Relaxed structures from a DFT study of interstitial H in amorphous In-Ga-Zn oxide (In:Ga:Zn = 1:3:6)

They can include metastable forms and reference structures, such as a clean host or a free molecule. Learned potentials proposed many of the starting structures, and made any amorphous part.

A periodic cell (Ga21HIn7O84Zn42, charge +1), relaxed in r2SCAN:
155
Lattice="12.4301 0 0 0 12.4301 0 0 0 12.4301" pbc="T T T"
Ga 8.172 9.486 0.137
O 0.414 4.424 0.219
Zn 3.364 1.482 0.336
Ga 3.613 8.798 0.312
Zn 5.613 11.45 0.306
Zn 10.847 4.053 0.498
Zn 6.175 6.894 0.475
Zn 5.133 4.133 0.865
O 3.459 5.209 0.867
O 7.545 11.059 0.937
O 5.06 9.751 0.991
Ga 8.806 12.392 1.141
Ga 1.859 4.395 1.323
O 4.446 0.242 1.37
Zn 11.278 8.666 1.367
O 9.315 8.786 1.369
O 11.491 6.584 1.468
O 2.312 2.626 1.557
Zn 9.523 6.08 1.712
O 0.692 10.026 1.71
O 2.718 8.153 1.759
O 10.622 12.174 1.822
O 7.902 1.175 2.148
O 9.622 3.999 2.071
O 5.66 6.327 2.182
Zn 5.991 1.023 2.285
O 5.841 3.029 2.279
Zn 7.905 3.134 2.511
Zn 0.052 11.618 2.656
In 3.534 6.496 2.795
O 1.603 5.314 2.905
Zn 5.212 9.468 2.859
O 1.724 0.192 3.124
Zn 0.158 6.817 3.075
Ga 1.875 9.307 3.092
Zn 3.608 12.127 3.103
Ga 1.73 1.996 3.151
O 8.418 6.618 3.239
O 11.188 8.368 3.403
In 9.069 8.751 3.484
O 0.012 2.597 3.558
Zn 10.642 3.395 3.562
Ga 6.444 7.173 3.594
O 3.483 10.273 3.618
Zn 10.017 0.04 3.698
O 6.99 9.01 3.773
H 12.172 1.701 3.96
O 4.606 7.87 4.005
O 5.069 0.685 4.071
O 1.607 7.706 4.112
In 5.096 3.188 4.227
O 0.707 10.358 4.279
O 9.707 1.838 4.387
O 7.335 3.719 4.391
O 4.142 5.057 4.42
O 2.845 2.683 4.46
O 9.683 10.722 4.51
O 11.902 0.331 4.574
Zn 2.221 4.532 4.635
O 10.515 4.751 4.984
In 8.457 5.418 5.054
Zn 3.907 9.248 5.25
In 11.386 9.449 5.187
Ga 0.895 11.865 5.336
Zn 8.06 2.213 5.369
O 6.705 6.636 5.36
O 9.4 8.248 5.7
O 7.477 0.394 5.755
Ga 5.672 0.49 5.825
Zn 10.866 1.368 5.874
O 0.981 5.099 5.927
Zn 1.422 7.009 5.947
Zn 4.968 5.982 5.964
Zn 7.253 8.512 5.973
Zn 8.645 11.322 6.076
O 2.198 0.305 6.243
O 5.158 2.284 6.212
Zn 2.779 2.106 6.336
Ga 11.788 4.381 6.253
O 12.2 7.987 6.559
O 5.347 8.937 6.562
O 12.282 10.904 6.718
O 11.915 2.625 6.844
O 2.669 9.666 6.772
O 3.265 6.523 6.852
O 8.661 5.805 7.108
O 9.944 0.188 7.171
O 8.237 2.798 7.215
In 10.339 7.113 7.224
O 7.789 10.026 7.222
O 5.039 11.94 7.266
Zn 3.084 11.491 7.426
Zn 0.895 9.375 7.516
O 3.195 3.471 7.627
O 5.643 5.003 7.6
Zn 3.921 8.218 7.637
Ga 5.125 3.279 7.793
O 11.139 5.154 7.856
Zn 5.942 10.252 7.87
Ga 8.675 1.276 8.107
Ga 11.306 11.681 8.112
Zn 9.189 4.177 8.192
Ga 2.911 5.24 8.2
Zn 7.09 6.048 8.368
Ga 11.809 2.212 8.657
O 1.368 6.2 8.715
O 12.392 0.498 8.945
O 7.491 0.274 8.993
O 6.878 7.851 9.029
In 8.576 9.315 9.014
O 10.456 10.396 8.989
Zn 5.306 0.109 9.227
O 9.992 2.305 9.152
O 9.985 7.777 9.208
O 5.222 2.209 9.32
Ga 12.362 5.205 9.283
O 3.138 11.923 9.331
O 3.436 8.28 9.424
O 0.716 9.093 9.376
O 0.366 3.446 9.562
O 8.318 5.137 9.711
O 5.497 10.129 9.819
O 3.564 4.882 9.898
Ga 1.751 7.681 9.879
Zn 3.483 10.16 10.025
Zn 11.341 9.083 10.118
Zn 1.526 0.168 10.235
Zn 3.496 3.02 10.309
Zn 9.718 6.342 10.514
Ga 5.916 8.422 10.503
O 11.594 6.054 10.647
Zn 7.924 11.949 10.697
O 8.495 10.15 10.88
Ga 6.111 2.026 11.044
Zn 9.557 2.088 11.048
O 2.204 1.809 11.14
O 6.029 0.179 11.198
O 7.754 2.771 11.35
Ga 7.801 4.626 11.423
Zn 0.608 2.865 11.454
Zn 3.512 5.989 11.455
O 1.836 7.042 11.57
O 4.642 7.615 11.697
O 0.433 11.883 11.729
O 9.363 0.305 11.836
O 2.605 9.976 11.765
O 7.197 8.099 11.879
O 11.23 2.319 12.04
O 4.692 2.713 11.959
O 11.905 8.965 11.954
O 6.223 5.154 12.051
O 9.319 5.374 12.246
Zn 0.131 6.494 12.263
Ga 0.842 10.176 12.272
Zn 11.33 0.343 12.378

A periodic cell (Ga21HIn7O84Zn42, charge +1), relaxed in HSE06:
155
Lattice="12.4301 0 0 0 12.4301 0 0 0 12.4301" pbc="T T T"
Ga 8.164 9.5 0.142
O 0.421 4.42 0.231
Zn 3.368 1.493 0.342
Ga 3.626 8.802 0.318
Zn 5.612 11.459 0.312
Zn 10.847 4.031 0.5
Zn 6.169 6.881 0.458
Zn 5.138 4.116 0.855
O 3.477 5.213 0.855
O 7.544 11.076 0.924
O 5.064 9.753 0.997
Ga 8.805 12.401 1.139
Ga 1.877 4.41 1.316
O 4.457 0.248 1.372
Zn 11.256 8.668 1.359
O 9.303 8.826 1.386
O 11.491 6.595 1.467
O 2.329 2.65 1.561
Zn 9.537 6.054 1.725
O 0.706 10.022 1.722
O 2.743 8.154 1.769
O 10.614 12.174 1.824
O 7.895 1.183 2.132
O 9.632 3.991 2.076
O 5.665 6.358 2.183
Zn 5.986 1.036 2.31
O 5.83 3.037 2.301
Zn 7.908 3.127 2.521
Zn 0.08 11.619 2.666
In 3.56 6.499 2.784
O 1.634 5.341 2.887
Zn 5.203 9.453 2.861
O 1.736 0.208 3.062
Ga 1.734 2.002 3.14
Zn 0.164 6.831 3.065
Ga 1.882 9.308 3.098
Zn 3.608 12.123 3.099
O 8.425 6.615 3.247
O 11.176 8.374 3.402
O 0.018 2.594 3.549
In 9.071 8.744 3.491
Zn 10.638 3.38 3.576
Ga 6.454 7.174 3.601
O 3.483 10.27 3.625
Zn 10.042 0.024 3.702
O 7 9.002 3.784
H 12.185 1.707 3.955
O 4.608 7.866 4.012
O 5.062 0.68 4.083
O 1.59 7.724 4.114
In 5.097 3.197 4.236
O 0.704 10.367 4.291
O 9.713 1.82 4.39
O 7.346 3.718 4.395
O 4.15 5.054 4.413
O 2.838 2.687 4.458
O 9.693 10.714 4.526
O 11.921 0.339 4.58
Zn 2.224 4.54 4.611
O 10.499 4.737 4.991
In 8.453 5.415 5.055
In 11.385 9.437 5.177
Zn 3.903 9.245 5.257
Zn 8.067 2.204 5.37
O 6.707 6.63 5.358
Ga 0.867 11.846 5.379
O 7.47 0.387 5.747
O 9.409 8.248 5.701
Ga 5.672 0.498 5.829
Zn 10.871 1.368 5.878
O 0.963 5.101 5.891
Zn 1.409 7.003 5.94
Zn 4.965 5.983 5.963
Zn 7.245 8.515 5.968
Zn 8.643 11.323 6.083
O 5.176 2.297 6.204
Ga 11.782 4.385 6.249
O 2.176 0.303 6.251
Zn 2.741 2.112 6.326
O 12.188 7.987 6.552
O 5.338 8.93 6.573
O 12.258 10.893 6.733
O 11.914 2.634 6.847
O 2.66 9.668 6.779
O 3.259 6.518 6.854
O 8.663 5.812 7.099
O 9.948 0.192 7.177
O 8.273 2.794 7.205
In 10.332 7.119 7.22
O 7.794 10.017 7.232
O 5.04 11.944 7.263
Zn 3.086 11.496 7.423
Zn 0.882 9.367 7.515
O 3.188 3.474 7.613
O 5.635 5.001 7.604
Zn 3.901 8.216 7.642
Ga 5.108 3.282 7.785
O 11.14 5.166 7.845
Zn 5.945 10.252 7.863
Ga 8.688 1.283 8.113
Ga 11.294 11.682 8.126
Zn 9.19 4.185 8.181
Ga 2.915 5.24 8.202
Zn 7.09 6.047 8.371
Ga 11.809 2.211 8.653
O 1.368 6.187 8.714
O 12.389 0.499 8.941
O 7.498 0.307 9.004
O 6.895 7.849 9.046
In 8.582 9.311 9.016
O 10.441 10.414 9.016
Zn 5.275 0.107 9.233
O 10.002 2.301 9.153
O 9.986 7.783 9.194
O 5.214 2.213 9.308
Ga 12.358 5.204 9.271
O 3.132 11.908 9.333
O 3.412 8.273 9.423
O 0.703 9.075 9.37
O 0.352 3.449 9.56
O 8.322 5.134 9.709
O 5.486 10.117 9.808
O 3.559 4.879 9.895
Ga 1.736 7.672 9.878
Zn 3.477 10.145 10.034
Zn 11.341 9.093 10.122
Zn 1.525 0.172 10.243
Zn 3.509 3.018 10.313
Zn 9.72 6.336 10.504
Ga 5.937 8.435 10.511
O 11.592 6.051 10.632
Zn 7.917 11.946 10.694
O 8.46 10.14 10.872
Ga 6.12 2.017 11.02
Zn 9.561 2.071 11.041
O 2.204 1.816 11.142
O 6.017 0.178 11.183
O 7.756 2.765 11.325
Ga 7.817 4.613 11.418
Zn 3.51 6.004 11.444
Zn 0.604 2.872 11.451
O 1.824 7.029 11.562
O 4.646 7.627 11.686
O 0.438 11.879 11.74
O 9.363 0.297 11.836
O 2.603 9.964 11.776
O 4.71 2.701 11.948
O 7.193 8.111 11.896
O 11.231 2.31 12.038
O 11.901 8.987 11.961
O 6.252 5.138 12.066
O 9.328 5.355 12.244
Zn 0.12 6.475 12.254
Ga 0.847 10.177 12.288
Zn 11.328 0.335 12.386

A periodic cell (Ga21In7O84Zn42), relaxed in r2SCAN:
154
Lattice="12.4301 0 0 0 12.4301 0 0 0 12.4301" pbc="T T T"
Ga 8.153 9.464 0.148
O 0.399 4.379 0.253
Ga 3.611 8.767 0.325
Zn 5.587 11.441 0.326
Zn 3.311 1.493 0.431
Zn 10.834 3.991 0.524
Zn 6.163 6.86 0.5
Zn 5.146 4.104 0.913
O 3.431 5.101 0.89
O 7.52 11.038 0.934
O 5.058 9.726 0.995
Ga 8.79 12.361 1.133
O 4.429 0.227 1.411
Ga 1.828 4.296 1.39
Zn 11.258 8.642 1.359
O 9.304 8.789 1.384
O 11.486 6.58 1.475
O 2.144 2.502 1.662
O 0.723 10.053 1.748
Zn 9.543 6.014 1.754
O 2.727 8.132 1.779
O 10.586 12.133 1.808
O 9.674 3.951 2.132
O 7.897 1.141 2.156
O 5.632 6.291 2.203
Zn 5.987 1.007 2.317
O 5.85 3.002 2.325
Zn 7.958 3.077 2.589
Zn 0.016 11.584 2.725
O 1.601 5.349 2.885
In 3.505 6.463 2.851
Zn 5.216 9.449 2.868
Zn 0.16 6.823 3.083
Ga 1.908 9.285 3.117
O 8.415 6.587 3.247
Zn 3.608 12.149 3.17
O 1.717 0.151 3.314
Ga 1.531 1.96 3.333
O 11.198 8.366 3.406
In 9.07 8.719 3.499
Zn 10.804 3.352 3.575
Ga 6.432 7.14 3.611
O 3.516 10.266 3.638
Zn 9.976 0.01 3.694
O 6.988 8.973 3.776
O 0.204 3.026 3.941
O 4.608 7.852 4.026
O 5.115 0.632 4.11
O 1.646 7.663 4.124
In 5.062 3.176 4.256
O 0.779 10.252 4.344
O 9.734 1.825 4.36
O 7.34 3.694 4.423
O 4.078 5.025 4.449
O 11.864 0.128 4.503
O 2.895 2.611 4.482
O 9.65 10.676 4.508
Zn 2.039 4.396 4.571
O 10.509 4.758 5.013
In 8.466 5.391 5.075
In 11.397 9.45 5.199
Zn 3.928 9.235 5.276
Ga 0.953 11.839 5.28
Zn 8.13 2.209 5.394
O 6.697 6.598 5.373
Zn 11.057 1.371 5.723
O 9.4 8.209 5.71
O 7.518 0.394 5.816
Ga 5.711 0.484 5.864
O 1.032 5.082 6.028
Zn 4.948 5.934 5.969
Zn 1.454 6.977 5.955
Zn 7.265 8.479 5.99
Zn 8.685 11.31 6.102
O 5.178 2.265 6.247
Ga 11.827 4.333 6.219
O 2.164 0.299 6.304
Zn 2.783 2.098 6.358
O 12.213 7.962 6.557
O 5.372 8.921 6.587
O 12.308 10.873 6.723
O 2.704 9.65 6.81
O 11.932 2.593 6.866
O 3.286 6.516 6.902
O 10.005 0.206 7.118
O 8.661 5.794 7.136
O 8.229 2.793 7.241
In 10.367 7.069 7.221
O 7.808 10.005 7.236
O 5.051 11.926 7.292
Zn 3.084 11.484 7.449
Zn 0.911 9.351 7.515
O 5.644 4.98 7.623
O 3.206 3.434 7.679
Zn 3.949 8.202 7.672
Ga 5.136 3.255 7.827
O 11.149 5.109 7.853
Zn 5.964 10.242 7.89
Ga 8.704 1.241 8.066
Ga 11.319 11.669 8.086
Zn 9.214 4.157 8.199
Ga 2.909 5.21 8.219
Zn 7.097 6.016 8.385
Ga 11.806 2.176 8.663
O 1.375 6.172 8.756
O 7.517 0.251 8.98
O 12.396 0.467 8.972
In 8.594 9.274 9.02
O 10.457 10.394 8.986
O 6.886 7.816 9.055
Zn 5.316 0.106 9.238
O 9.992 2.273 9.157
O 10.013 7.749 9.217
Ga 12.36 5.17 9.282
O 5.23 2.195 9.362
O 0.724 9.062 9.379
O 3.147 11.913 9.358
O 3.444 8.266 9.457
O 0.359 3.411 9.58
O 8.328 5.106 9.738
O 5.503 10.096 9.837
O 3.56 4.859 9.929
Ga 1.758 7.658 9.906
Zn 3.489 10.148 10.044
Zn 11.355 9.093 10.124
Zn 1.531 0.164 10.254
Zn 3.497 3.001 10.351
Zn 9.731 6.307 10.527
Ga 5.907 8.385 10.52
O 11.601 6.006 10.664
Zn 7.924 11.909 10.679
O 8.494 10.109 10.886
Zn 9.544 2.048 11.038
Ga 6.101 1.998 11.093
O 6.033 0.149 11.205
O 2.202 1.798 11.182
O 7.749 2.739 11.381
Ga 7.807 4.594 11.449
Zn 0.589 2.834 11.469
Zn 3.483 5.936 11.509
O 1.829 7.023 11.602
O 4.632 7.569 11.719
O 9.349 0.269 11.827
O 2.605 9.954 11.783
O 0.447 11.885 11.756
O 7.183 8.067 11.903
O 11.212 2.277 12.047
O 4.68 2.67 12.015
O 11.898 8.998 11.972
O 6.229 5.116 12.083
O 9.326 5.329 12.277
Zn 0.14 6.418 12.287
Ga 0.85 10.183 12.311
Zn 11.314 0.302 12.39

A periodic cell (Ga21HIn7O84Zn42, net moment 1 μB), relaxed in r2SCAN:
155
Lattice="12.4301 0 0 0 12.4301 0 0 0 12.4301" pbc="T T T"
Zn 11.377 0.281 0.035
Ga 8.194 9.525 0.121
O 0.558 4.358 0.238
Ga 3.637 8.808 0.316
Zn 5.621 11.461 0.29
Zn 3.361 1.49 0.381
Zn 6.265 6.865 0.396
Zn 5.16 4.13 0.843
O 3.498 5.196 0.873
O 7.525 11.088 0.898
O 5.052 9.78 0.997
H 0.446 0.27 1.081
Zn 11.396 3.478 1.151
Ga 8.787 12.402 1.159
Zn 11.256 8.601 1.329
O 4.457 0.227 1.374
Ga 1.951 4.323 1.404
O 9.328 8.884 1.379
O 11.517 6.557 1.477
O 2.452 2.587 1.711
Zn 9.578 5.922 1.669
O 0.739 10.012 1.654
O 2.741 8.155 1.758
O 10.537 12.084 1.843
O 7.871 1.203 2.119
O 9.677 3.932 2.062
O 5.721 6.34 2.12
Zn 5.976 1.071 2.238
O 5.859 3.067 2.273
Zn 7.942 3.134 2.525
Zn 0.156 11.664 2.535
In 3.602 6.485 2.742
O 12.322 2.925 2.837
O 1.681 5.4 2.891
Zn 5.241 9.469 2.853
Zn 0.199 6.838 3.06
Ga 1.9 9.321 3.071
Zn 3.624 12.184 3.123
O 1.757 0.218 3.238
Ga 1.437 2.018 3.179
O 8.455 6.584 3.228
O 11.212 8.359 3.394
In 9.102 8.716 3.477
Ga 6.497 7.153 3.556
O 3.51 10.3 3.616
Zn 10.156 0.01 3.731
Zn 10.647 3.304 3.696
O 7.015 8.995 3.753
O 4.63 7.855 3.969
O 5.048 0.802 4.075
O 1.599 7.77 4.14
In 5.088 3.154 4.222
O 0.698 10.403 4.188
O 9.682 1.779 4.421
O 7.354 3.702 4.396
O 4.144 5.007 4.407
O 11.979 0.436 4.538
O 2.53 2.693 4.54
Zn 2.194 4.581 4.618
O 9.729 10.71 4.556
O 10.493 4.712 5.035
In 8.455 5.415 5.056
Zn 3.905 9.216 5.222
In 11.433 9.469 5.156
Ga 0.943 11.916 5.237
O 6.685 6.611 5.33
Zn 8.052 2.194 5.397
O 7.451 0.372 5.731
O 9.36 8.207 5.676
Ga 5.656 0.529 5.837
Zn 10.96 1.406 5.841
O 0.956 5.157 5.926
Zn 4.962 5.949 5.954
Zn 1.415 7.051 5.953
Zn 7.269 8.494 5.95
Zn 8.661 11.347 6.08
O 5.21 2.326 6.216
O 2.208 0.291 6.261
Ga 11.786 4.423 6.296
Zn 2.555 2.145 6.382
O 5.354 8.917 6.535
O 12.177 8.014 6.568
O 12.332 10.917 6.664
O 2.681 9.638 6.761
O 11.98 2.659 6.858
O 3.252 6.502 6.853
O 8.638 5.827 7.108
O 9.988 0.231 7.152
O 8.312 2.796 7.225
In 10.31 7.143 7.235
O 7.798 10.027 7.21
O 5.043 11.946 7.261
Zn 3.091 11.473 7.409
Zn 0.896 9.397 7.518
O 3.158 3.461 7.634
O 5.617 5.008 7.615
Zn 3.933 8.195 7.619
Ga 5.086 3.283 7.797
Zn 5.946 10.249 7.821
O 11.112 5.178 7.881
Ga 8.747 1.295 8.148
Ga 11.342 11.685 8.05
Zn 9.184 4.211 8.204
Ga 2.863 5.23 8.209
Zn 7.073 6.054 8.374
Ga 11.817 2.215 8.665
O 1.325 6.202 8.724
O 12.426 0.504 8.896
O 10.486 10.372 8.887
O 7.545 0.276 8.991
O 6.86 7.868 9.022
In 8.569 9.334 9.015
Zn 5.35 0.086 9.228
O 10.028 2.307 9.223
O 9.97 7.782 9.228
O 5.235 2.207 9.319
Ga 12.314 5.218 9.321
O 3.139 11.912 9.311
O 3.441 8.264 9.406
O 0.73 9.093 9.38
O 0.388 3.46 9.543
O 8.304 5.143 9.696
O 5.486 10.16 9.772
O 3.514 4.859 9.902
Ga 1.755 7.67 9.89
Zn 3.469 10.15 9.992
Zn 11.331 9.108 10.095
Zn 1.535 0.162 10.193
Zn 3.52 3.002 10.334
Ga 5.871 8.45 10.476
Zn 9.644 6.426 10.616
O 11.497 5.957 10.711
Zn 7.998 11.988 10.709
O 8.604 10.187 10.875
Ga 6.144 2.032 11.039
O 6.071 0.184 11.182
O 2.225 1.765 11.151
Zn 9.612 2.173 11.158
O 7.768 2.822 11.379
Zn 0.652 2.872 11.402
Ga 7.709 4.688 11.395
Zn 3.54 5.975 11.462
O 1.811 6.986 11.559
O 0.358 11.754 11.553
O 4.629 7.63 11.681
O 2.613 9.947 11.735
O 9.397 0.35 11.869
O 6.048 5.167 11.887
O 7.142 8.216 11.853
O 11.879 8.927 11.925
O 4.709 2.675 11.967
O 11.339 2.227 12.075
Ga 0.844 10.094 12.217
O 8.901 5.769 12.288
Zn 0.129 6.343 12.275

A periodic cell (Ga21HIn7O84Zn42, net moment 1 μB), relaxed in HSE06:
155
Lattice="12.4301 0 0 0 12.4301 0 0 0 12.4301" pbc="T T T"
Zn 11.267 0.321 0.042
Ga 8.165 9.523 0.145
O 0.562 4.367 0.231
H 1.194 12.344 0.195
Ga 3.688 8.824 0.343
Zn 5.638 11.485 0.296
Zn 6.218 6.853 0.422
Zn 3.405 1.563 0.474
Zn 5.146 4.152 0.857
O 3.49 5.237 0.872
O 7.529 11.087 0.933
O 5.087 9.793 1.019
Zn 11.352 3.494 1.084
Ga 8.787 12.384 1.187
Zn 11.236 8.622 1.341
O 4.515 0.251 1.376
Ga 1.949 4.358 1.407
O 11.509 6.602 1.448
O 9.315 8.912 1.401
Zn 9.565 5.953 1.649
O 0.687 9.905 1.747
O 2.502 2.677 1.778
O 2.787 8.178 1.777
O 10.603 12.114 1.829
O 9.666 3.964 2.03
O 7.915 1.171 2.196
O 5.692 6.344 2.159
Zn 6 1.057 2.331
O 5.916 3.075 2.255
O 1.671 0.213 2.503
Zn 7.96 3.136 2.456
O 12.235 2.855 2.705
Zn 0.076 11.543 2.694
In 3.58 6.494 2.775
O 1.661 5.416 2.891
Zn 5.227 9.498 2.886
Zn 3.518 12.215 3.046
Ga 1.321 1.922 3.071
Zn 0.179 6.843 3.06
Ga 1.923 9.305 3.117
O 8.447 6.6 3.231
O 11.19 8.336 3.416
In 9.086 8.714 3.482
Ga 6.479 7.164 3.577
O 3.492 10.342 3.636
Zn 10.167 0.032 3.726
Zn 10.647 3.332 3.655
O 7.01 8.994 3.786
O 4.611 7.865 3.996
O 4.965 0.833 4.078
O 1.605 7.755 4.138
In 5.273 3.226 4.235
O 0.73 10.381 4.301
O 7.44 3.703 4.369
O 4.112 4.932 4.408
O 12.127 0.42 4.502
O 9.779 1.776 4.452
Zn 2.165 4.454 4.546
O 9.77 10.727 4.548
O 2.144 2.554 4.587
O 10.515 4.689 5.044
In 8.478 5.431 5.042
Zn 3.908 9.245 5.247
In 11.396 9.4 5.179
O 6.671 6.585 5.331
Zn 8.109 2.169 5.373
Ga 0.846 11.801 5.472
O 7.447 0.355 5.643
O 9.382 8.223 5.684
Ga 5.653 0.557 5.802
Zn 11.064 1.386 5.829
O 0.985 5.111 5.911
Zn 4.929 5.932 5.949
Zn 1.427 6.999 5.934
Zn 7.248 8.497 5.956
Zn 8.65 11.344 6.052
O 5.37 2.377 6.191
Ga 11.817 4.394 6.288
O 2.096 0.281 6.383
Zn 2.126 2.206 6.455
O 12.184 7.974 6.572
O 5.349 8.931 6.564
O 2.672 9.664 6.777
O 12.235 10.854 6.764
O 12.129 2.615 6.878
O 3.247 6.511 6.863
O 8.633 5.837 7.089
O 10.038 0.252 7.154
O 8.401 2.79 7.18
In 10.309 7.121 7.23
O 7.813 10.031 7.216
O 5.068 11.979 7.243
Zn 3.146 11.487 7.403
Zn 0.903 9.337 7.526
O 3.107 3.448 7.6
O 5.551 5.003 7.636
Zn 3.923 8.197 7.635
Ga 5.023 3.264 7.759
Zn 5.961 10.275 7.826
O 11.114 5.138 7.863
Ga 8.773 1.304 8.13
Ga 11.296 11.685 8.137
Zn 9.179 4.224 8.178
Ga 2.865 5.222 8.2
Zn 7.043 6.035 8.363
Ga 11.818 2.204 8.691
O 1.318 6.197 8.717
O 7.553 0.324 8.98
O 12.409 0.482 9.018
O 6.886 7.848 9.047
In 8.559 9.326 9.02
O 10.416 10.46 9.047
Zn 5.346 0.132 9.211
O 10.043 2.291 9.22
O 9.98 7.8 9.204
O 5.206 2.231 9.317
Ga 12.314 5.213 9.299
O 3.193 11.9 9.323
O 3.391 8.273 9.409
O 0.707 9.098 9.394
O 0.389 3.46 9.542
O 8.296 5.134 9.679
O 5.487 10.131 9.777
O 3.458 4.876 9.917
Ga 1.723 7.662 9.878
Zn 3.488 10.132 10.024
Zn 1.646 0.289 10.085
Zn 11.322 9.091 10.086
Zn 3.547 3.033 10.369
Ga 5.919 8.451 10.499
Zn 9.639 6.416 10.578
O 11.505 5.988 10.671
Zn 7.968 11.982 10.685
O 8.476 10.167 10.877
Ga 6.141 2.043 11.033
Zn 9.582 2.171 11.136
O 6.068 0.201 11.165
O 2.232 1.779 11.196
O 7.758 2.836 11.377
Zn 0.658 2.899 11.398
Ga 7.707 4.702 11.386
Zn 3.497 6.021 11.466
O 1.765 7.046 11.572
O 4.625 7.651 11.671
O 2.628 9.978 11.794
O 9.35 0.35 11.883
O 6.059 5.171 11.902
O 7.136 8.189 11.905
O 11.804 9.137 11.938
O 11.338 2.218 12.024
O 4.723 2.696 11.972
O 0.593 11.925 11.987
O 8.927 5.755 12.258
Zn 0.111 6.309 12.263
Ga 0.898 10.005 12.34

A periodic cell (Ga21HIn7O84Zn42, charge -1), relaxed in r2SCAN:
155
Lattice="12.4301 0 0 0 12.4301 0 0 0 12.4301" pbc="T T T"
Zn 11.438 0.277 0.147
Ga 8.175 9.531 0.123
O 0.566 4.332 0.25
Ga 3.617 8.786 0.308
Zn 5.586 11.452 0.271
Zn 3.321 1.483 0.382
Zn 6.272 6.855 0.389
Zn 5.149 4.127 0.834
O 3.488 5.183 0.875
O 7.465 11.08 0.875
O 5.024 9.768 0.985
Ga 8.72 12.418 1.103
Zn 11.414 3.431 1.182
Zn 11.219 8.589 1.315
O 4.429 0.219 1.368
H 0.285 0.661 1.406
Ga 1.947 4.301 1.427
O 9.291 8.847 1.378
O 11.514 6.547 1.479
O 0.836 10.062 1.646
Zn 9.578 5.906 1.67
O 2.471 2.575 1.755
O 2.747 8.131 1.763
O 10.38 12.006 1.78
O 7.803 1.258 2.018
O 9.684 3.923 2.07
O 5.73 6.341 2.114
Zn 5.932 1.12 2.182
O 5.817 3.101 2.292
Zn 0.416 11.795 2.376
Zn 7.933 3.139 2.527
In 3.618 6.471 2.743
Zn 5.265 9.45 2.834
O 12.375 3.017 2.906
O 1.693 5.411 2.892
Zn 0.214 6.844 3.046
Ga 1.931 9.323 3.07
Ga 1.441 2.004 3.215
O 8.457 6.575 3.227
Zn 3.711 12.166 3.161
O 11.228 8.374 3.372
O 1.897 0.239 3.452
In 9.115 8.72 3.491
Ga 6.512 7.144 3.554
O 3.565 10.281 3.617
Zn 10.287 12.393 3.644
Zn 10.644 3.283 3.705
O 7.021 8.989 3.744
O 4.643 7.84 3.974
O 5.102 0.818 4.087
O 1.603 7.771 4.142
In 5.046 3.141 4.235
O 0.781 10.404 4.2
O 9.694 1.729 4.377
O 7.362 3.695 4.393
O 4.14 5.016 4.415
O 12.019 0.466 4.534
O 2.564 2.718 4.563
Zn 2.182 4.593 4.621
O 9.775 10.693 4.568
O 10.487 4.709 5.033
In 8.457 5.413 5.061
In 11.512 9.508 5.112
Zn 3.929 9.207 5.226
Ga 1.021 11.958 5.183
O 6.681 6.595 5.329
Zn 8.079 2.176 5.361
O 9.31 8.153 5.658
O 7.473 0.367 5.766
Zn 10.956 1.383 5.825
Ga 5.681 0.54 5.858
O 0.95 5.166 5.935
Zn 4.957 5.951 5.955
Zn 1.414 7.058 5.953
Zn 7.275 8.476 5.96
Zn 8.696 11.338 6.065
O 5.215 2.33 6.234
Ga 11.779 4.424 6.291
O 2.174 0.316 6.355
Zn 2.547 2.154 6.401
O 12.168 8.025 6.545
O 5.371 8.914 6.546
O 12.35 10.922 6.653
O 11.96 2.662 6.844
O 2.696 9.632 6.769
O 3.249 6.509 6.86
O 9.992 0.225 7.149
O 8.643 5.816 7.116
O 8.327 2.794 7.193
In 10.31 7.152 7.225
O 7.813 10.028 7.208
O 5.038 11.944 7.259
Zn 3.083 11.466 7.425
Zn 0.894 9.406 7.51
O 3.154 3.478 7.637
O 5.61 5.016 7.624
Zn 3.943 8.198 7.626
Ga 5.075 3.293 7.806
Zn 5.966 10.267 7.819
O 11.114 5.186 7.877
Ga 11.356 11.681 8.037
Ga 8.734 1.288 8.123
Zn 9.191 4.197 8.205
Ga 2.859 5.239 8.217
Zn 7.082 6.048 8.371
Ga 11.806 2.211 8.65
O 1.318 6.199 8.732
O 12.426 0.51 8.873
O 10.487 10.371 8.877
O 7.517 0.285 8.967
O 6.864 7.857 9.021
In 8.576 9.324 9.013
Zn 5.289 0.093 9.233
O 10.015 2.316 9.202
O 9.982 7.779 9.23
O 5.211 2.214 9.323
Ga 12.308 5.21 9.322
O 3.145 11.914 9.33
O 3.434 8.25 9.408
O 0.717 9.077 9.367
O 0.38 3.451 9.539
O 8.309 5.139 9.694
O 5.482 10.141 9.764
O 3.509 4.851 9.908
Ga 1.745 7.67 9.898
Zn 3.471 10.141 9.99
Zn 11.332 9.152 10.119
Zn 1.497 0.124 10.211
Zn 3.498 2.994 10.342
Ga 5.868 8.437 10.472
Zn 9.644 6.424 10.616
O 11.488 5.924 10.723
Zn 7.977 11.983 10.674
O 8.591 10.178 10.869
Ga 6.13 2.024 11.037
Zn 9.608 2.147 11.144
O 6.031 0.176 11.159
O 2.206 1.756 11.153
O 7.752 2.819 11.348
Zn 0.617 2.844 11.402
Ga 7.707 4.678 11.389
Zn 3.53 5.963 11.469
O 0.3 11.709 11.491
O 1.803 6.97 11.56
O 4.625 7.612 11.678
O 2.602 9.913 11.712
O 9.339 0.355 11.819
O 7.136 8.211 11.847
O 6.044 5.158 11.88
O 11.887 8.903 11.944
O 4.696 2.659 11.975
O 11.311 2.225 12.082
Ga 0.832 10.116 12.204
O 8.887 5.768 12.289
Zn 0.126 6.315 12.282
